Relaxed crystal structures

Ba2CuO3 (Immm), relaxed in r2SCAN+U:
{"group": "Immm", "cell": {"a": 3.794, "b": 4.104, "c": 13.143}, "sites": [["Ba", "4i", 0, 0, 0.3542], ["Cu", "2a", 0, 0, 0], ["O", "2d", 0.5, 0, 0.5], ["O", "4i", 0, 0, 0.1477]]}

Cu2Ta4O11 (C2), relaxed in r2SCAN+U:
{"group": "C2", "cell": {"a": 10.72, "b": 6.251, "c": 12.496, "beta": 91}, "sites": [["Ta", "2a", 0, 0.35, 0], ["Ta", "4c", 0.1821, 0.8115, 0.0029], ["Ta", "2b", 0, 0.6254, 0.5], ["Ta", "4c", 0.1813, 0.1687, 0.5053], ["Ta", "4c", 0.1658, 0.4812, 0.2498], ["Cu", "4c", 0.1915, -0.0195, 0.2551], ["Cu", "4c", 0.4094, 0.2028, 0.2462], ["O", "2a", 0, 0.7582, 0], ["O", "4c", 0.1269, 0.12, 0.0004], ["O", "4c", 0.1659, 0.4963, 0.9718], ["O", "2b", 0, 0.2335, 0.5], ["O", "4c", 0.1244, 0.8616, 0.4997], ["O", "4c", 0.1671, 0.4875, 0.5284], ["O", "4c", 0.0345, 0.3971, 0.1518], ["O", "4c", 0.1844, 0.7498, 0.1575], ["O", "4c", 0.2921, 0.3431, 0.156], ["O", "4c", 0.0288, 0.5908, 0.3439], ["O", "4c", 0.1798, 0.2267, 0.3426], ["O", "4c", 0.2823, 0.6375, 0.3466]]}

Cu3Ta7O19 (C2), relaxed in r2SCAN+U:
{"group": "C2", "cell": {"a": 6.472, "b": 10.509, "c": 10.384, "beta": 102.45}, "sites": [["Ta", "4c", 0.4403, 0, 0.313], ["Ta", "4c", 0.9282, 0.1835, 0.3117], ["Ta", "4c", 0.9316, 0.8161, 0.3125], ["Ta", "2a", 0, 0.6613, 0], ["Cu", "2a", 0, 0.1797, 0], ["Cu", "4c", 0.7769, 0.4019, -0.0022], ["O", "4c", 0.9172, -0.0028, 0.3086], ["O", "4c", 0.2318, 0.1357, 0.2976], ["O", "4c", 0.2393, 0.8593, 0.2985], ["O", "4c", 0.6238, 0.1514, 0.325], ["O", "4c", 0.6117, 0.8441, 0.2933], ["O", "4c", 0.4255, 0.0245, 0.1131], ["O", "4c", 0.7987, 0.1766, 0.1105], ["O", "4c", 0.3988, 0.2879, 0.1158], ["O", "2b", 0, 0.4916, 0.5], ["O", "2b", 0, 0.1975, 0.5], ["O", "2b", 0, 0.8047, 0.5]]}

Cu2Nb4O11 (P21), relaxed in r2SCAN+U:
{"group": "P2_1", "cell": {"a": 6.293, "b": 12.496, "c": 6.113, "beta": 118.16}, "sites": [["Nb", "2a", 0.3571, 0.012, 0.0044], ["Nb", "2a", 0.0042, 0.9999, 0.3784], ["Nb", "2a", 0.6532, 1.0044, 0.6597], ["Nb", "2a", 0.6763, 0.2511, 0.3262], ["Cu", "2a", 0.1958, 0.2593, 0.3802], ["Cu", "2a", 0.6178, 0.2597, 0.8093], ["O", "2a", 0.7696, 0.0053, 0.0047], ["O", "2a", 0.2247, 0.0139, 0.2206], ["O", "2a", 1.0046, 0.01, 0.7329], ["O", "2a", 0.6663, 0.9827, 0.3348], ["O", "2a", 0.3412, 0.0357, 0.6632], ["O", "2a", 0.447, 0.1622, 0.0662], ["O", "2a", 0.9481, 0.1695, 0.3589], ["O", "2a", 0.6437, 0.1651, 0.5823], ["O", "2a", 0.6367, 0.3548, 0.0583], ["O", "2a", 0.4254, 0.3516, 0.3667], ["O", "2a", 0.9239, 0.356, 0.5697]]}

Cu2Pa4O11 (C2221), relaxed in r2SCAN+U:
{"group": "C222_1", "cell": {"a": 6.892, "b": 11.798, "c": 13.42}, "sites": [["Cu", "8c", 0.2318, 0.0884, 0.2518], ["Pa", "4a", 0.8253, 0, 0], ["Pa", "4b", 0, 0.8332, 0.25], ["Pa", "8c", 0.2054, 0.3221, 0.5043], ["O", "4a", 0.2192, 0, 0], ["O", "8c", 0.0295, 0.1658, 0.4797], ["O", "8c", 0.1022, 0.3715, 0.0033], ["O", "8c", 0.1408, 0.0246, 0.6628], ["O", "8c", 0.1654, 0.3031, 0.6653], ["O", "8c", 0.2308, 0.1769, 0.849]]}

Cu2Pa4O11 (C2/c), relaxed in r2SCAN+U:
{"group": "C2/c", "cell": {"a": 11.945, "b": 6.831, "c": 14.01, "beta": 108.31}, "sites": [["Pa", "4e", 0, 0.886, 0.25], ["Pa", "8f", 0.1766, 0.5809, 0.7501], ["Pa", "4c", 0.25, 0.25, 0], ["Cu", "4d", 0.25, 0.25, 0.5], ["Cu", "4b", 0, 0.5, 0], ["O", "4e", 0, 0.5005, 0.25], ["O", "8f", 0.1265, 0.8833, 0.7474], ["O", "8f", 0.1627, 0.2583, 0.7346], ["O", "8f", 0.0888, 0.1473, 0.9062], ["O", "8f", 0.2329, 0.5349, 0.914], ["O", "8f", 0.8568, 0.5966, 0.9136]]}

Cu3Pa7O19 (C2), relaxed in r2SCAN+U:
{"group": "C2", "cell": {"a": 6.892, "b": 11.895, "c": 10.997, "beta": 102.08}, "sites": [["Pa", "4c", 0.4528, 0, 0.3052], ["Pa", "4c", 0.9264, 0.1779, 0.3054], ["Pa", "4c", 0.9252, 0.823, 0.3056], ["Pa", "2a", 0, 0.6663, 0], ["Cu", "2a", 0, 0.1718, 0], ["Cu", "4c", 0.7619, 0.4123, 0.0001], ["O", "4c", 0.8504, 0, 0.3185], ["O", "4c", 0.2295, 0.1307, 0.3025], ["O", "4c", 0.231, 0.8704, 0.3032], ["O", "4c", 0.5939, 0.1659, 0.279], ["O", "4c", 0.5946, 0.8349, 0.2804], ["O", "4c", 0.4003, 0.0226, 0.0998], ["O", "4c", 0.8159, 0.1693, 0.1002], ["O", "4c", 0.3848, 0.3052, 0.0999], ["O", "2b", 0, 0.5016, 0.5], ["O", "2b", 0, 0.1955, 0.5], ["O", "2b", 0, 0.8034, 0.5]]}

Cu2Nb4O11 (Cc), relaxed in r2SCAN:
{"group": "Cc", "cell": {"a": 10.992, "b": 6.122, "c": 13.004, "beta": 106.52}, "sites": [["Nb", "4a", 0.007, 0.107, 0.758], ["Nb", "4a", 0.1796, 0.5604, 0.7415], ["Nb", "4a", 0.8233, 0.5593, 0.741], ["Nb", "4a", 0.2724, 0.2628, -0.0035], ["Cu", "4a", 0.0062, 0.4871, -0.0035], ["Cu", "4a", 0.0152, 1.0058, 0.0052], ["O", "4a", 0.0042, 0.4683, 0.7482], ["O", "4a", 0.8859, 0.853, 0.7486], ["O", "4a", 0.1182, 0.8492, 0.7447], ["O", "4a", 0.1611, 0.2292, 0.7223], ["O", "4a", 0.8444, 0.233, 0.7745], ["O", "4a", 0.09, 0.1312, 0.909], ["O", "4a", 0.2376, 0.4903, 0.8958], ["O", "4a", 0.8493, 0.5784, 0.9094], ["O", "4a", 0.927, 0.122, 0.5915], ["O", "4a", 0.7691, 0.4913, 0.5954], ["O", "4a", 0.1661, 0.5792, 0.5857]]}

Cu2Ta4O11 (Ama2), relaxed in r2SCAN:
{"group": "Ama2", "cell": {"a": 12.373, "b": 6.144, "c": 11.079}, "sites": [["Cu", "8c", 0.0023, 0.2197, 0], ["Ta", "4a", 0, 0, 0.2645], ["Ta", "4b", 0.25, 0.1431, 0.0999], ["Ta", "4b", 0.25, 0.1849, 0.4207], ["Ta", "4b", 0.25, 0.1876, 0.7726], ["O", "4b", 0.25, 0.0159, 0.9296], ["O", "4b", 0.25, 0.0218, 0.2655], ["O", "4b", 0.25, 0.282, 0.5955], ["O", "4b", 0.25, 0.3956, 0.9852], ["O", "4b", 0.25, 0.4009, 0.2129], ["O", "8c", 0.0894, 0.1215, 0.1251], ["O", "8c", 0.0919, 0.1692, 0.386], ["O", "8c", 0.0961, 0.2521, 0.7849]]}

Cu2Nb4O11 (Cc), relaxed in r2SCAN+U:
{"group": "Cc", "cell": {"a": 11.079, "b": 6.123, "c": 12.907, "beta": 105.16}, "sites": [["Nb", "4a", 0.004, 0.1326, 0.259], ["Nb", "4a", 0.1734, 0.4169, 0.7394], ["Nb", "4a", 0.8235, 0.4169, 0.7479], ["Nb", "4a", 0.2666, 0.264, 0.5003], ["Cu", "4a", 0.0154, 0.0087, 0.0045], ["Cu", "4a", 0.2416, 0.2456, 0.9944], ["O", "4a", 0.9992, 0.4863, 0.2478], ["O", "4a", 0.0825, 0.1449, 0.4077], ["O", "4a", 0.9244, 0.1469, 0.089], ["O", "4a", 0.1113, 0.1312, 0.7429], ["O", "4a", 0.8853, 0.1293, 0.7492], ["O", "4a", 0.1582, 0.251, 0.2219], ["O", "4a", 0.8391, 0.2517, 0.2728], ["O", "4a", 0.171, 0.4049, 0.5929], ["O", "4a", 0.8266, 0.4046, 0.8982], ["O", "4a", 0.2316, 0.4861, 0.9023], ["O", "4a", 0.7646, 0.49, 0.5903]]}
